Relaxed structures from a DFT study of H2 adsorbed on Mo(110) precovered with 2.7 N(CH3)2 per nm²

They can include metastable forms and reference structures, such as a clean host or a free molecule. Learned potentials proposed many of the starting structures, and made any amorphous part.

A slab (C6H20Mo64N3), relaxed in rev-vdW-DF2 with the first 32 atoms held:
93
Lattice="10.9074 0 0 -3.6358 10.2836 0 0 0 22.5" pbc="T T F"
Mo 0 0 6
Mo 2.727 0 6
Mo 5.454 0 6
Mo 8.181 0 6
Mo -0.909 2.571 6
Mo 1.818 2.571 6
Mo 4.545 2.571 6
Mo 7.272 2.571 6
Mo -1.818 5.142 6
Mo 0.909 5.142 6
Mo 3.636 5.142 6
Mo 6.363 5.142 6
Mo -2.727 7.713 6
Mo 0 7.713 6
Mo 2.727 7.713 6
Mo 5.454 7.713 6
Mo 0.909 1.285 8.226
Mo 3.636 1.285 8.226
Mo 6.363 1.285 8.226
Mo 9.089 1.285 8.226
Mo 0 3.856 8.226
Mo 2.727 3.856 8.226
Mo 5.454 3.856 8.226
Mo 8.181 3.856 8.226
Mo -0.909 6.427 8.226
Mo 1.818 6.427 8.226
Mo 4.545 6.427 8.226
Mo 7.272 6.427 8.226
Mo -1.818 8.998 8.226
Mo 0.909 8.998 8.226
Mo 3.636 8.998 8.226
Mo 6.363 8.998 8.226
Mo 7.252 2.579 10.445
Mo 0.915 5.139 10.448
Mo -2.723 7.703 10.448
Mo 1.814 10.272 10.442
Mo 0.012 0 10.464
Mo 2.71 0.009 10.481
Mo 8.168 0.004 10.454
Mo -0.903 2.576 10.48
Mo 1.805 2.591 10.457
Mo 4.555 2.567 10.47
Mo -1.806 5.127 10.469
Mo 3.655 5.137 10.484
Mo 6.355 5.133 10.487
Mo -0.009 7.725 10.466
Mo 2.743 7.704 10.469
Mo 5.444 7.724 10.453
Mo 9.077 1.246 12.546
Mo 3.659 1.294 12.559
Mo 2.646 3.867 12.577
Mo 1.814 6.428 12.585
Mo -0.899 6.489 12.573
Mo 7.298 6.456 12.551
Mo 0.932 9.008 12.589
Mo 3.627 8.951 12.611
Mo 6.332 8.975 12.556
Mo 0.863 1.234 12.7
Mo 6.349 1.331 12.666
Mo -0.008 3.771 12.696
Mo 5.541 3.895 12.726
Mo 8.209 3.919 12.687
Mo 4.487 6.391 12.708
Mo -1.768 9.04 12.69
H 6.843 0.934 14.445
H 6.27 1.619 14.522
N -1.346 3.88 14.452
N 4.969 5.129 14.461
N -2.284 10.256 14.458
H 3.307 0.813 14.803
H 9.412 1.767 14.801
H 3.013 4.245 14.756
H -1.227 6.016 14.764
H 6.901 5.992 14.816
H 6.645 9.449 14.771
C 3.879 4.651 15.327
C -1.209 5.056 15.326
C -3.345 9.734 15.333
C 2.437 0.402 15.356
C 9.501 2.723 15.357
C 6.026 5.595 15.371
H -0.26 5.018 15.893
H 3.466 5.473 15.944
H -2.996 8.842 15.887
H 2.082 1.19 16.049
H -0.489 2.647 15.973
H 8.627 2.796 16.034
H 4.235 3.842 15.994
H 6.401 4.767 16.006
H 8.861 5.12 16.048
H 5.651 6.405 16.027
H -0.809 9.836 15.952
H -0.036 0.212 16.068

A slab (C6H20Mo64N3), relaxed in rev-vdW-DF2 with the first 32 atoms held:
93
Lattice="10.9074 0 0 -3.6358 10.2836 0 0 0 22.5" pbc="T T F"
Mo 0 0 6
Mo 2.727 0 6
Mo 5.454 0 6
Mo 8.181 0 6
Mo -0.909 2.571 6
Mo 1.818 2.571 6
Mo 4.545 2.571 6
Mo 7.272 2.571 6
Mo -1.818 5.142 6
Mo 0.909 5.142 6
Mo 3.636 5.142 6
Mo 6.363 5.142 6
Mo -2.727 7.713 6
Mo 0 7.713 6
Mo 2.727 7.713 6
Mo 5.454 7.713 6
Mo 0.909 1.285 8.226
Mo 3.636 1.285 8.226
Mo 6.363 1.285 8.226
Mo 9.089 1.285 8.226
Mo 0 3.856 8.226
Mo 2.727 3.856 8.226
Mo 5.454 3.856 8.226
Mo 8.181 3.856 8.226
Mo -0.909 6.427 8.226
Mo 1.818 6.427 8.226
Mo 4.545 6.427 8.226
Mo 7.272 6.427 8.226
Mo -1.818 8.998 8.226
Mo 0.909 8.998 8.226
Mo 3.636 8.998 8.226
Mo 6.363 8.998 8.226
Mo 7.284 2.567 10.441
Mo -3.634 10.279 10.443
Mo 2.702 0.007 10.46
Mo 5.445 0.017 10.478
Mo 8.167 0.017 10.452
Mo -0.889 2.564 10.467
Mo 1.814 2.57 10.48
Mo 4.556 2.556 10.465
Mo 3.636 5.15 10.457
Mo 6.354 5.141 10.46
Mo -1.806 5.153 10.488
Mo 0.894 5.165 10.454
Mo -2.715 7.699 10.473
Mo 0.001 7.708 10.461
Mo 2.727 7.717 10.455
Mo 5.457 7.699 10.47
Mo 8.201 3.794 12.546
Mo 2.751 3.896 12.544
Mo 0.874 8.981 12.549
Mo 9.037 1.246 12.567
Mo 5.49 3.884 12.574
Mo 1.78 6.443 12.621
Mo 4.567 6.456 12.639
Mo 3.621 8.976 12.62
Mo 6.359 8.999 12.576
Mo -1.864 9.054 12.575
Mo 6.33 1.22 12.7
Mo 0.986 1.32 12.701
Mo 3.657 1.355 12.702
Mo -0.031 3.81 12.708
Mo -0.902 6.338 12.714
Mo 7.3 6.494 12.729
H 5.834 5.552 13.767
H 3.269 7.335 13.758
N 5.002 1.264 14.462
N 0.437 2.534 14.463
N -2.237 6.452 14.463
H 9.367 1.719 14.77
H 2.378 3.379 14.816
H 5.117 3.38 14.829
H 8.466 4.342 14.804
H -2.023 8.583 14.774
H 1.186 9.412 14.755
C 4.943 0.075 15.327
C -0.629 2.013 15.334
C -2.155 7.633 15.338
C 5.143 2.414 15.373
C 1.513 2.965 15.37
C 8.569 5.294 15.365
H -0.281 1.127 15.896
H 6.096 2.358 15.932
H 7.827 7.759 15.932
H 2.239 10.237 15.913
H 4.087 0.142 16.025
H 1.893 2.114 15.97
H -1.431 5.196 15.993
H 7.685 5.387 16.026
H -1.29 7.549 16.025
H 4.312 2.449 16.104
H -0.963 2.779 16.061
H 1.153 3.752 16.061

A slab (C6H20Mo64N3), relaxed in rev-vdW-DF2 with the first 32 atoms held:
93
Lattice="10.9074 0 0 -3.6358 10.2836 0 0 0 22.5" pbc="T T F"
Mo 0 0 6
Mo 2.727 0 6
Mo 5.454 0 6
Mo 8.181 0 6
Mo -0.909 2.571 6
Mo 1.818 2.571 6
Mo 4.545 2.571 6
Mo 7.272 2.571 6
Mo -1.818 5.142 6
Mo 0.909 5.142 6
Mo 3.636 5.142 6
Mo 6.363 5.142 6
Mo -2.727 7.713 6
Mo 0 7.713 6
Mo 2.727 7.713 6
Mo 5.454 7.713 6
Mo 0.909 1.285 8.226
Mo 3.636 1.285 8.226
Mo 6.363 1.285 8.226
Mo 9.089 1.285 8.226
Mo 0 3.856 8.226
Mo 2.727 3.856 8.226
Mo 5.454 3.856 8.226
Mo 8.181 3.856 8.226
Mo -0.909 6.427 8.226
Mo 1.818 6.427 8.226
Mo 4.545 6.427 8.226
Mo 7.272 6.427 8.226
Mo -1.818 8.998 8.226
Mo 0.909 8.998 8.226
Mo 3.636 8.998 8.226
Mo 6.363 8.998 8.226
Mo 3.629 5.141 10.438
Mo 2.712 0.014 10.47
Mo 5.451 0.015 10.477
Mo 8.162 0.017 10.461
Mo 10.895 0.015 10.47
Mo -0.898 2.557 10.467
Mo 1.84 2.563 10.463
Mo 4.555 2.553 10.486
Mo 7.286 2.557 10.459
Mo 6.346 5.145 10.461
Mo 0.897 5.153 10.469
Mo 9.079 5.159 10.47
Mo -2.717 7.695 10.472
Mo 0.017 7.71 10.453
Mo 2.73 7.703 10.455
Mo 5.468 7.707 10.454
Mo -1.807 9.021 12.55
Mo 8.184 3.825 12.552
Mo 0.019 3.871 12.555
Mo 2.731 3.862 12.583
Mo 5.452 3.876 12.556
Mo 1.787 6.425 12.613
Mo 0.919 8.96 12.565
Mo 3.617 9.004 12.582
Mo 6.356 8.993 12.55
Mo 0.915 1.229 12.716
Mo 6.365 1.218 12.718
Mo 3.622 1.349 12.714
Mo 9.077 1.341 12.705
Mo -0.92 6.369 12.703
Mo 4.576 6.45 12.662
Mo 7.301 6.486 12.713
N 10.433 1.237 14.447
H 4.162 6.843 14.449
N 4.99 1.275 14.454
N -2.262 6.411 14.459
H 4.973 6.421 14.485
H 6.584 9.384 14.732
H -0.242 3.336 14.834
H 5.091 3.401 14.796
H 8.405 4.292 14.772
H -2.024 8.521 14.803
H 1.25 9.423 14.774
C 4.928 0.098 15.336
C 10.309 0.051 15.306
C 8.523 5.24 15.339
C -0.382 2.377 15.372
C 5.041 2.441 15.352
C -2.142 7.568 15.358
H 9.405 0.122 15.942
H 5.831 0.027 15.975
H 4.032 0.141 15.986
H 0.486 2.257 16.049
H 5.929 2.39 16.012
H 4.131 2.504 15.981
H 9.607 2.475 15.985
H -1.485 5.119 15.974
H 7.635 5.336 15.994
H -1.254 7.461 16.011
H 7.867 7.676 15.998
H -3.347 10.215 15.957

A slab (C6H20Mo64N3), relaxed in rev-vdW-DF2 with the first 32 atoms held:
93
Lattice="10.9074 0 0 -3.6358 10.2836 0 0 0 22.5" pbc="T T F"
Mo 0 0 6
Mo 2.727 0 6
Mo 5.454 0 6
Mo 8.181 0 6
Mo -0.909 2.571 6
Mo 1.818 2.571 6
Mo 4.545 2.571 6
Mo 7.272 2.571 6
Mo -1.818 5.142 6
Mo 0.909 5.142 6
Mo 3.636 5.142 6
Mo 6.363 5.142 6
Mo -2.727 7.713 6
Mo 0 7.713 6
Mo 2.727 7.713 6
Mo 5.454 7.713 6
Mo 0.909 1.285 8.226
Mo 3.636 1.285 8.226
Mo 6.363 1.285 8.226
Mo 9.089 1.285 8.226
Mo 0 3.856 8.226
Mo 2.727 3.856 8.226
Mo 5.454 3.856 8.226
Mo 8.181 3.856 8.226
Mo -0.909 6.427 8.226
Mo 1.818 6.427 8.226
Mo 4.545 6.427 8.226
Mo 7.272 6.427 8.226
Mo -1.818 8.998 8.226
Mo 0.909 8.998 8.226
Mo 3.636 8.998 8.226
Mo 6.363 8.998 8.226
Mo 3.629 5.141 10.438
Mo 2.712 0.014 10.469
Mo 5.451 0.015 10.477
Mo 8.162 0.017 10.46
Mo 10.895 0.015 10.47
Mo -0.898 2.557 10.467
Mo 1.84 2.563 10.463
Mo 4.556 2.553 10.486
Mo 7.286 2.557 10.46
Mo 6.345 5.145 10.461
Mo 0.897 5.154 10.469
Mo 9.079 5.159 10.47
Mo -2.718 7.696 10.472
Mo 0.017 7.71 10.453
Mo 2.73 7.703 10.455
Mo 5.468 7.708 10.454
Mo -1.807 9.021 12.55
Mo 6.356 8.996 12.549
Mo 8.183 3.826 12.551
Mo 0.017 3.871 12.556
Mo 2.732 3.865 12.582
Mo 5.451 3.878 12.556
Mo 1.787 6.426 12.612
Mo 0.919 8.96 12.564
Mo 3.618 9.004 12.584
Mo 0.916 1.231 12.714
Mo 6.366 1.216 12.718
Mo 3.623 1.35 12.714
Mo 9.077 1.342 12.705
Mo -0.92 6.369 12.701
Mo 4.579 6.456 12.665
Mo 7.302 6.487 12.712
N 10.436 1.239 14.446
H 4.197 6.891 14.441
N 4.99 1.266 14.454
N -2.26 6.411 14.458
H 5.005 6.44 14.476
H 6.588 9.388 14.733
H -0.237 3.339 14.829
H 5.104 3.391 14.801
H 8.408 4.292 14.771
H -2.017 8.521 14.802
H 1.241 9.413 14.768
C 4.922 0.087 15.332
C 10.315 0.055 15.306
C 8.524 5.24 15.338
C -0.378 2.381 15.368
C 5.042 2.43 15.355
C -2.139 7.567 15.357
H 9.414 0.126 15.945
H 5.824 0.011 15.972
H 4.025 0.132 15.98
H 0.49 2.263 16.046
H 5.926 2.37 16.02
H 4.128 2.497 15.978
H 9.611 2.481 15.98
H -1.485 5.119 15.974
H 7.635 5.336 15.991
H -1.252 7.459 16.01
H 7.869 7.678 15.996
H -3.338 10.219 15.954

A slab (C6H20Mo64N3), relaxed in rev-vdW-DF2 with the first 32 atoms held:
93
Lattice="10.9074 0 0 -3.6358 10.2836 0 0 0 22.5" pbc="T T F"
Mo 0 0 6
Mo 2.727 0 6
Mo 5.454 0 6
Mo 8.181 0 6
Mo -0.909 2.571 6
Mo 1.818 2.571 6
Mo 4.545 2.571 6
Mo 7.272 2.571 6
Mo -1.818 5.142 6
Mo 0.909 5.142 6
Mo 3.636 5.142 6
Mo 6.363 5.142 6
Mo -2.727 7.713 6
Mo 0 7.713 6
Mo 2.727 7.713 6
Mo 5.454 7.713 6
Mo 0.909 1.285 8.226
Mo 3.636 1.285 8.226
Mo 6.363 1.285 8.226
Mo 9.089 1.285 8.226
Mo 0 3.856 8.226
Mo 2.727 3.856 8.226
Mo 5.454 3.856 8.226
Mo 8.181 3.856 8.226
Mo -0.909 6.427 8.226
Mo 1.818 6.427 8.226
Mo 4.545 6.427 8.226
Mo 7.272 6.427 8.226
Mo -1.818 8.998 8.226
Mo 0.909 8.998 8.226
Mo 3.636 8.998 8.226
Mo 6.363 8.998 8.226
Mo 7.274 2.562 10.436
Mo -3.633 10.274 10.436
Mo 2.737 0 10.493
Mo 1.839 2.579 10.454
Mo 4.538 2.578 10.453
Mo 9.994 2.575 10.464
Mo 0.909 5.147 10.454
Mo 3.627 5.138 10.457
Mo 6.375 5.141 10.469
Mo 9.076 5.151 10.475
Mo 0.004 7.712 10.463
Mo 2.706 7.714 10.455
Mo 5.455 7.716 10.482
Mo 8.169 7.73 10.46
Mo 1.813 10.274 10.486
Mo 4.558 10.27 10.47
Mo 6.383 1.314 12.554
Mo 9.064 1.351 12.55
Mo 2.727 3.824 12.601
Mo 5.425 3.83 12.556
Mo 0.016 3.878 12.587
Mo -0.869 6.435 12.566
Mo 4.504 6.394 12.558
Mo 1.805 6.465 12.607
Mo -1.891 8.989 12.582
Mo 0.934 1.292 12.662
Mo 3.583 1.253 12.72
Mo 8.223 3.903 12.689
Mo 7.225 6.373 12.7
Mo 6.369 8.917 12.688
Mo 1.019 9.019 12.704
Mo 3.673 9.056 12.702
H 0.398 1.992 14.316
H 0.962 1.301 14.521
N 7.714 5.119 14.462
N 5.046 9.053 14.453
N 0.477 10.247 14.451
H 8.762 0.91 14.745
H 6.023 0.898 14.789
H 5.741 4.306 14.785
H -1.242 5.972 14.805
H 4.89 6.945 14.82
H -1.43 9.28 14.783
C 5.174 0.449 15.347
C 6.657 4.598 15.343
C -0.566 9.704 15.337
C 5.187 10.237 15.313
C 8.8 5.552 15.357
C 5.002 7.902 15.369
H 7.011 3.712 15.903
H 9.2 4.703 15.947
H 6.154 10.223 15.851
H 2.65 0.206 15.995
H 4.784 1.229 16.03
H 5.935 7.825 15.961
H -0.153 8.89 15.964
H 1.961 9.905 15.951
H 8.008 0.007 16.061
H 6.329 5.363 16.075
H 8.442 6.333 16.056
H 4.145 7.985 16.066

A slab (C6H20Mo64N3), relaxed in rev-vdW-DF2 with the first 32 atoms held:
93
Lattice="10.9074 0 0 -3.6358 10.2836 0 0 0 22.5" pbc="T T F"
Mo 0 0 6
Mo 2.727 0 6
Mo 5.454 0 6
Mo 8.181 0 6
Mo -0.909 2.571 6
Mo 1.818 2.571 6
Mo 4.545 2.571 6
Mo 7.272 2.571 6
Mo -1.818 5.142 6
Mo 0.909 5.142 6
Mo 3.636 5.142 6
Mo 6.363 5.142 6
Mo -2.727 7.713 6
Mo 0 7.713 6
Mo 2.727 7.713 6
Mo 5.454 7.713 6
Mo 0.909 1.285 8.226
Mo 3.636 1.285 8.226
Mo 6.363 1.285 8.226
Mo 9.089 1.285 8.226
Mo 0 3.856 8.226
Mo 2.727 3.856 8.226
Mo 5.454 3.856 8.226
Mo 8.181 3.856 8.226
Mo -0.909 6.427 8.226
Mo 1.818 6.427 8.226
Mo 4.545 6.427 8.226
Mo 7.272 6.427 8.226
Mo -1.818 8.998 8.226
Mo 0.909 8.998 8.226
Mo 3.636 8.998 8.226
Mo 6.363 8.998 8.226
Mo 4.549 2.568 10.444
Mo 0.919 5.141 10.444
Mo 0.003 0 10.454
Mo 1.806 2.578 10.461
Mo 7.249 2.577 10.461
Mo 9.988 2.582 10.479
Mo -1.811 5.129 10.468
Mo 3.654 5.135 10.466
Mo 6.358 5.139 10.479
Mo -2.729 7.719 10.451
Mo -0.012 7.717 10.455
Mo 2.734 7.72 10.487
Mo 5.443 7.733 10.455
Mo -0.902 10.273 10.464
Mo 1.826 10.27 10.483
Mo 4.548 10.278 10.466
Mo 1.804 6.389 12.55
Mo 7.289 6.476 12.549
Mo 9.098 1.239 12.561
Mo 0.915 1.253 12.595
Mo 3.636 1.286 12.586
Mo 6.325 1.357 12.578
Mo 2.674 3.828 12.564
Mo -0.899 6.47 12.556
Mo -1.792 9.027 12.608
Mo 6.33 8.996 12.608
Mo -0.026 3.794 12.688
Mo 5.534 3.89 12.696
Mo 8.21 3.917 12.695
Mo 4.499 6.381 12.702
Mo 3.645 8.902 12.707
Mo 0.922 9.07 12.704
N 2.284 9.021 14.445
N -1.349 3.869 14.453
N 4.973 5.103 14.454
H 6.118 0.872 14.759
H 9.405 1.743 14.792
H 3.002 4.261 14.755
H -1.241 6 14.778
H 6.901 5.976 14.815
H 2.102 6.908 14.793
C 9.504 2.699 15.347
C 3.909 4.572 15.321
C -1.211 5.039 15.336
C 2.373 10.201 15.321
C 6.041 5.543 15.365
C 2.189 7.865 15.35
H 5.092 0.035 15.932
H -0.478 2.607 15.948
H 4.265 3.693 15.887
H -0.257 5 15.895
H 8.639 2.774 16.034
H 6.434 4.694 15.96
H 3.56 5.337 16.042
H 3.094 7.778 15.984
H 1.3 7.949 16.005
H 3.249 10.122 15.994
H 2.223 1.653 16.148
H 8.866 5.092 16.067
H 5.67 6.321 16.06
H 2.248 1.779 16.891

A slab (C6H20Mo64N3), relaxed in rev-vdW-DF2 with the first 32 atoms held:
93
Lattice="10.9074 0 0 -3.6358 10.2836 0 0 0 25" pbc="T T F"
Mo 0 0 6
Mo 2.727 0 6
Mo 5.454 0 6
Mo 8.181 0 6
Mo -0.909 2.571 6
Mo 1.818 2.571 6
Mo 4.545 2.571 6
Mo 7.272 2.571 6
Mo -1.818 5.142 6
Mo 0.909 5.142 6
Mo 3.636 5.142 6
Mo 6.363 5.142 6
Mo -2.727 7.713 6
Mo 0 7.713 6
Mo 2.727 7.713 6
Mo 5.454 7.713 6
Mo 0.909 1.285 8.226
Mo 3.636 1.285 8.226
Mo 6.363 1.285 8.226
Mo 9.089 1.285 8.226
Mo 0 3.856 8.226
Mo 2.727 3.856 8.226
Mo 5.454 3.856 8.226
Mo 8.181 3.856 8.226
Mo -0.909 6.427 8.226
Mo 1.818 6.427 8.226
Mo 4.545 6.427 8.226
Mo 7.272 6.427 8.226
Mo -1.818 8.998 8.226
Mo 0.909 8.998 8.226
Mo 3.636 8.998 8.226
Mo 6.363 8.998 8.226
Mo 4.549 2.568 10.443
Mo 0.919 5.141 10.444
Mo 0.002 0 10.454
Mo 1.806 2.578 10.462
Mo 7.249 2.576 10.461
Mo 9.988 2.582 10.48
Mo -1.81 5.129 10.469
Mo 3.654 5.135 10.466
Mo 6.358 5.139 10.478
Mo -2.729 7.719 10.451
Mo -0.012 7.717 10.456
Mo 2.734 7.72 10.487
Mo 5.443 7.733 10.455
Mo -0.902 10.273 10.465
Mo 1.826 10.27 10.483
Mo 4.548 10.278 10.465
Mo 7.289 6.477 12.548
Mo 9.098 1.238 12.562
Mo 0.915 1.254 12.596
Mo 3.637 1.286 12.588
Mo 6.325 1.358 12.578
Mo 2.674 3.828 12.565
Mo 1.806 6.387 12.551
Mo -0.898 6.469 12.556
Mo -1.792 9.027 12.609
Mo 6.33 8.997 12.608
Mo -0.026 3.792 12.69
Mo 5.535 3.891 12.694
Mo 8.209 3.917 12.693
Mo 4.501 6.383 12.702
Mo 3.644 8.902 12.707
Mo 0.921 9.07 12.704
N 2.281 9.015 14.446
N -1.354 3.866 14.451
N 4.986 5.109 14.452
H 6.11 0.865 14.761
H 9.368 1.741 14.786
H 3.017 4.274 14.765
H -1.231 5.997 14.78
H 6.918 5.979 14.802
H 2.093 6.901 14.791
C 9.484 2.695 15.342
C 3.927 4.583 15.326
C -1.211 5.034 15.337
C 2.182 7.858 15.349
C 2.371 10.194 15.323
C 6.059 5.549 15.356
H 5.094 0.025 15.939
H -0.502 2.586 15.944
H 4.284 3.702 15.892
H -0.26 4.987 15.898
H 8.618 2.781 16.029
H 6.454 4.702 15.951
H 5.693 6.33 16.05
H 3.084 7.766 15.986
H 1.292 7.943 16.001
H 3.251 10.116 15.991
H 8.865 5.093 16.066
H 3.584 5.347 16.051
H 1.925 2.942 16.931
H 1.813 3.153 17.643

A slab (C6H20Mo64N3), relaxed in rev-vdW-DF2 with the first 32 atoms held:
93
Lattice="10.9074 0 0 -3.6358 10.2836 0 0 0 25" pbc="T T F"
Mo 0 0 6
Mo 2.727 0 6
Mo 5.454 0 6
Mo 8.181 0 6
Mo -0.909 2.571 6
Mo 1.818 2.571 6
Mo 4.545 2.571 6
Mo 7.272 2.571 6
Mo -1.818 5.142 6
Mo 0.909 5.142 6
Mo 3.636 5.142 6
Mo 6.363 5.142 6
Mo -2.727 7.713 6
Mo 0 7.713 6
Mo 2.727 7.713 6
Mo 5.454 7.713 6
Mo 0.909 1.285 8.226
Mo 3.636 1.285 8.226
Mo 6.363 1.285 8.226
Mo 9.089 1.285 8.226
Mo 0 3.856 8.226
Mo 2.727 3.856 8.226
Mo 5.454 3.856 8.226
Mo 8.181 3.856 8.226
Mo -0.909 6.427 8.226
Mo 1.818 6.427 8.226
Mo 4.545 6.427 8.226
Mo 7.272 6.427 8.226
Mo -1.818 8.998 8.226
Mo 0.909 8.998 8.226
Mo 3.636 8.998 8.226
Mo 6.363 8.998 8.226
Mo 1.828 2.568 10.444
Mo 1.823 10.279 10.443
Mo 2.716 0.006 10.461
Mo 8.16 0.005 10.461
Mo 10.899 0.01 10.479
Mo -0.901 2.557 10.468
Mo 4.564 2.563 10.466
Mo 7.267 2.567 10.478
Mo -1.818 5.147 10.45
Mo 0.899 5.146 10.455
Mo 3.645 5.149 10.487
Mo 6.354 5.162 10.456
Mo -2.723 7.713 10.452
Mo 0.007 7.7 10.464
Mo 2.736 7.698 10.483
Mo 5.459 7.707 10.465
Mo 8.2 3.903 12.55
Mo 3.586 1.261 12.566
Mo 2.717 3.815 12.551
Mo 0.01 3.898 12.557
Mo 7.24 6.427 12.609
Mo -0.882 6.456 12.607
Mo -1.812 8.969 12.597
Mo 0.915 8.998 12.587
Mo 6.374 8.951 12.562
Mo 3.599 9.07 12.579
Mo 0.885 1.222 12.69
Mo 6.442 1.32 12.696
Mo 9.12 1.349 12.696
Mo 5.412 3.81 12.704
Mo 4.554 6.333 12.706
Mo 1.832 6.497 12.705
N 3.194 6.447 14.445
N -0.438 1.301 14.453
N 5.883 2.532 14.455
H 3.916 1.687 14.766
H -0.307 3.432 14.771
H 7.804 3.426 14.81
H 3.005 4.333 14.788
H 3.397 8.579 14.764
H 6.651 9.462 14.8
C 4.824 2.002 15.327
C -0.296 2.472 15.333
C 3.099 5.288 15.348
C 3.28 7.624 15.324
C 10.412 0.134 15.351
C 6.957 2.968 15.361
H 0.44 0.029 15.935
H 5.186 1.126 15.896
H 7.369 2.114 15.935
H 0.649 2.422 15.905
H 2.359 7.746 15.926
H 4.476 2.769 16.048
H 4.005 5.197 15.978
H 2.211 5.373 16.005
H 4.149 7.538 16.005
H 9.561 0.225 16.055
H 9.772 2.542 16.053
H 6.585 3.729 16.075
H 2.7 0.28 17.414
H 2.953 0.6 18.045
